Relaxed structures: Ag(111) on SiO2(110) (rutile structure)

The metal film is strained to fit the substrate, and the learned potential PET-MAD placed it. DFT then relaxed the substrate's upper half and the film's two nearest planes, with the rest of the film rigid.

The substrate's slab alone (60 O and 30 Si atoms), relaxed in r2SCAN+rVV10:
90
Lattice="-5.9049 -5.3358 0 5.9049 -8.0037 0 0 0 28.7793" pbc="T T F"
O -2.952 -8.007 5.5
O 2.952 -8.007 5.5
O -2.952 -5.339 5.5
O 2.953 -5.339 5.5
O -2.952 -2.671 5.5
O 1.089 -12.008 6.539
O -1.088 -9.34 6.537
O 1.089 -9.34 6.539
Si 2.953 -9.341 6.499
O -4.816 -6.672 6.539
Si -2.952 -6.673 6.499
O -1.088 -6.672 6.537
O 1.089 -6.672 6.539
Si 2.953 -6.673 6.499
O 4.817 -6.672 6.537
Si -2.952 -4.005 6.499
O -1.088 -4.004 6.537
O 1.089 -4.004 6.539
Si 2.953 -4.005 6.499
O -1.088 -1.336 6.537
Si 0.001 -10.674 6.781
Si 0 -8.006 6.781
Si 0.001 -5.338 6.781
Si 0 -2.67 6.781
Si 0.001 -0.002 6.781
O -2.952 -8.005 7.809
O 2.953 -8.005 7.809
O -2.952 -5.337 7.809
O 2.953 -5.337 7.809
O -2.952 -2.669 7.809
O 0 -10.672 8.478
O 0 -8.004 8.478
O 0 -5.336 8.478
O 0 -2.668 8.478
O 0 -0.001 8.478
Si 0 -12.006 9.617
O -1.806 -9.338 9.617
Si 0 -9.338 9.617
O 1.806 -9.338 9.617
O 4.099 -9.338 9.617
Si -2.952 -8.004 9.617
Si 2.952 -8.004 9.617
O -4.099 -6.67 9.617
O -1.806 -6.67 9.617
Si 0 -6.67 9.617
O 1.806 -6.67 9.617
O 4.099 -6.67 9.617
Si -2.953 -5.336 9.617
Si 2.952 -5.336 9.617
O -4.099 -4.002 9.617
O -1.806 -4.002 9.617
Si 0 -4.002 9.617
O 1.806 -4.002 9.617
Si -2.953 -2.668 9.617
Si 0 -1.334 9.617
O 0 -10.672 10.756
O 0 -8.004 10.756
O 0 -5.336 10.756
O 0 -2.668 10.756
O 0 -0.001 10.756
O -2.953 -8.005 11.425
O 2.952 -8.005 11.425
O -2.953 -5.337 11.425
O 2.952 -5.337 11.425
O -2.953 -2.669 11.425
Si 0 -10.673 12.453
Si 0 -8.005 12.453
Si 0 -5.337 12.453
Si 0 -2.67 12.453
Si 0 -0.002 12.453
O 1.089 -12.007 12.696
O -1.089 -9.339 12.696
O 1.089 -9.339 12.696
Si 2.953 -9.34 12.735
O -4.816 -6.671 12.696
Si -2.952 -6.672 12.735
O -1.089 -6.671 12.696
O 1.089 -6.671 12.696
Si 2.952 -6.672 12.735
O 4.816 -6.671 12.696
Si -2.952 -4.005 12.735
O -1.089 -4.003 12.696
O 1.089 -4.003 12.696
Si 2.953 -4.005 12.735
O -1.089 -1.336 12.696
O -2.952 -8.007 13.734
O 2.953 -8.007 13.734
O -2.952 -5.339 13.734
O 2.953 -5.339 13.734
O -2.952 -2.671 13.734

The strained film alone (44 Ag atoms), relaxed in r2SCAN+rVV10:
44
Lattice="-5.9049 -5.3358 0 5.9049 -8.0037 0 0 0 28.7793" pbc="T T F"
Ag 1.704 -11.304 16.079
Ag -0.443 -9.606 16.079
Ag 2.241 -8.394 16.079
Ag -2.59 -7.909 16.079
Ag 4.925 -7.181 16.079
Ag 0.094 -6.696 16.079
Ag -4.738 -6.211 16.079
Ag 2.778 -5.483 16.079
Ag -2.054 -4.998 16.079
Ag 0.63 -3.785 16.079
Ag -1.517 -2.088 16.079
Ag 0.707 -12.602 18.42
Ag -1.44 -10.904 18.42
Ag 1.244 -9.692 18.42
Ag 3.928 -8.479 18.42
Ag -0.903 -7.994 18.42
Ag 1.781 -6.781 18.42
Ag -3.051 -6.296 18.42
Ag -0.367 -5.083 18.42
Ag 2.318 -3.871 18.42
Ag -2.514 -3.386 18.42
Ag 0.17 -2.173 18.42
Ag 0.242 -10.963 20.739
Ag 2.926 -9.75 20.739
Ag -1.905 -9.265 20.739
Ag 0.779 -8.052 20.739
Ag -4.052 -7.567 20.739
Ag 3.463 -6.839 20.739
Ag -1.368 -6.354 20.739
Ag 1.316 -5.142 20.739
Ag -3.515 -4.657 20.739
Ag -0.831 -3.444 20.739
Ag -0.295 -0.534 20.739
Ag 1.853 -11.124 23.092
Ag -0.295 -9.427 23.092
Ag 2.39 -8.214 23.092
Ag -2.442 -7.729 23.092
Ag 5.074 -7.001 23.092
Ag 0.242 -6.516 23.092
Ag -4.589 -6.031 23.092
Ag 2.926 -5.303 23.092
Ag -1.905 -4.818 23.092
Ag 0.779 -3.606 23.092
Ag -1.368 -1.908 23.092
